Relaxed structures: Ni(001) on CaSnO3(001) (orthorhombic perovskite structure)

The metal film is strained to fit the substrate, and the learned potential PET-MAD placed it. DFT then relaxed the substrate's upper half and the film's two nearest planes, with the rest of the film rigid.

The substrate's slab alone (16 Ca, 48 O and 16 Sn atoms), relaxed in r2SCAN+rVV10:
80
Lattice="5.6703 0 0 0 15.7398 0 0 0 27.9204" pbc="T T F"
O 4.706 0.076 5.5
O 4.706 3.852 5.5
O 4.706 7.945 5.5
O 4.706 11.722 5.5
O 2.537 5.899 5.723
O 2.537 13.768 5.723
Ca 0.145 5.899 5.983
Ca 0.145 13.769 5.983
Ca 0.12 1.964 6.239
Ca 0.12 9.834 6.239
Sn 3.008 4.014 6.45
Sn 3.008 11.884 6.45
O 2.511 1.964 6.548
Sn 3.007 7.784 6.45
O 2.511 9.834 6.548
Sn 3.007 15.654 6.45
O 1.186 4.285 7.424
O 1.185 7.514 7.425
O 1.186 12.154 7.424
O 1.185 15.384 7.425
O 3.879 4.288 8.237
O 3.878 7.513 8.238
O 3.879 12.158 8.237
O 3.878 15.382 8.238
O 5.418 1.965 8.521
O 5.418 9.835 8.521
Sn 0.018 0.006 9.113
Sn 0.017 3.926 9.112
Sn 0.018 7.875 9.113
Sn 0.017 11.796 9.112
Ca 3.108 1.966 9.19
Ca 2.519 5.899 9.153
Ca 3.108 9.836 9.19
Ca 2.519 13.769 9.153
O 0.235 5.901 9.661
O 0.235 13.771 9.661
O 1.697 0.428 10.229
O 1.697 3.507 10.229
O 1.697 8.297 10.229
O 1.697 11.377 10.229
O 4.533 0.441 10.815
O 4.533 3.491 10.815
O 4.533 8.311 10.815
O 4.533 11.361 10.815
O 3.076 5.901 11.375
O 3.076 13.771 11.375
Ca 0.279 1.966 11.85
Ca 0.279 9.836 11.85
Sn 2.857 0.008 11.928
Sn 2.857 3.925 11.928
Ca 5.359 5.901 11.89
Sn 2.857 7.877 11.928
Sn 2.857 11.795 11.928
Ca 5.359 13.771 11.89
O 2.583 1.966 12.524
O 2.583 9.836 12.524
O 1.049 4.291 12.804
O 1.049 7.511 12.804
O 1.049 12.161 12.804
O 1.049 15.381 12.804
O 4.028 4.288 13.614
O 4.027 7.514 13.615
O 4.028 12.158 13.614
O 4.027 15.384 13.615
O 5.349 1.966 14.498
O 5.349 9.836 14.498
Sn 0.178 4.016 14.592
Sn 0.178 7.786 14.591
Sn 0.178 11.886 14.592
Sn 0.178 15.656 14.591
Ca 2.961 1.966 14.803
Ca 2.961 9.836 14.803
Ca 2.986 5.901 15.055
Ca 2.986 13.771 15.055
O 5.378 5.901 15.319
O 5.378 13.771 15.319
O 1.878 0.078 15.54
O 1.878 3.855 15.54
O 1.878 7.948 15.54
O 1.878 11.725 15.54

The strained film alone (60 Ni atoms), relaxed in r2SCAN+rVV10:
60
Lattice="5.6703 0 0 0 15.7398 0 0 0 27.9204" pbc="T T F"
Ni 0.893 0.005 17.786
Ni 3.161 1.054 17.786
Ni 5.429 2.103 17.786
Ni 2.027 3.153 17.786
Ni 4.295 4.202 17.786
Ni 0.893 5.251 17.786
Ni 3.161 6.301 17.786
Ni 5.429 7.35 17.786
Ni 2.027 8.399 17.786
Ni 4.295 9.449 17.786
Ni 0.893 10.498 17.786
Ni 3.161 11.547 17.786
Ni 5.429 12.597 17.786
Ni 2.027 13.646 17.786
Ni 4.295 14.695 17.786
Ni 4.862 0.529 19.474
Ni 1.46 1.579 19.474
Ni 3.728 2.628 19.474
Ni 0.326 3.677 19.474
Ni 2.594 4.727 19.474
Ni 4.862 5.776 19.474
Ni 1.46 6.825 19.474
Ni 3.728 7.875 19.474
Ni 0.326 8.924 19.474
Ni 2.594 9.973 19.474
Ni 4.862 11.023 19.474
Ni 1.46 12.072 19.474
Ni 3.728 13.121 19.474
Ni 0.326 14.171 19.474
Ni 2.594 15.22 19.474
Ni 0.892 0.004 21.252
Ni 3.161 1.053 21.252
Ni 5.429 2.103 21.252
Ni 2.027 3.152 21.252
Ni 4.295 4.201 21.252
Ni 0.892 5.251 21.252
Ni 3.161 6.3 21.252
Ni 5.429 7.349 21.252
Ni 2.027 8.399 21.252
Ni 4.295 9.448 21.252
Ni 0.892 10.497 21.252
Ni 3.161 11.546 21.252
Ni 5.429 12.596 21.252
Ni 2.027 13.645 21.252
Ni 4.295 14.694 21.252
Ni 4.862 0.529 22.986
Ni 1.46 1.578 22.986
Ni 3.728 2.627 22.986
Ni 0.325 3.677 22.986
Ni 2.594 4.726 22.986
Ni 4.862 5.775 22.986
Ni 1.46 6.825 22.986
Ni 3.728 7.874 22.986
Ni 0.325 8.923 22.986
Ni 2.594 9.973 22.986
Ni 4.862 11.022 22.986
Ni 1.46 12.071 22.986
Ni 3.728 13.12 22.986
Ni 0.325 14.17 22.986
Ni 2.594 15.219 22.986
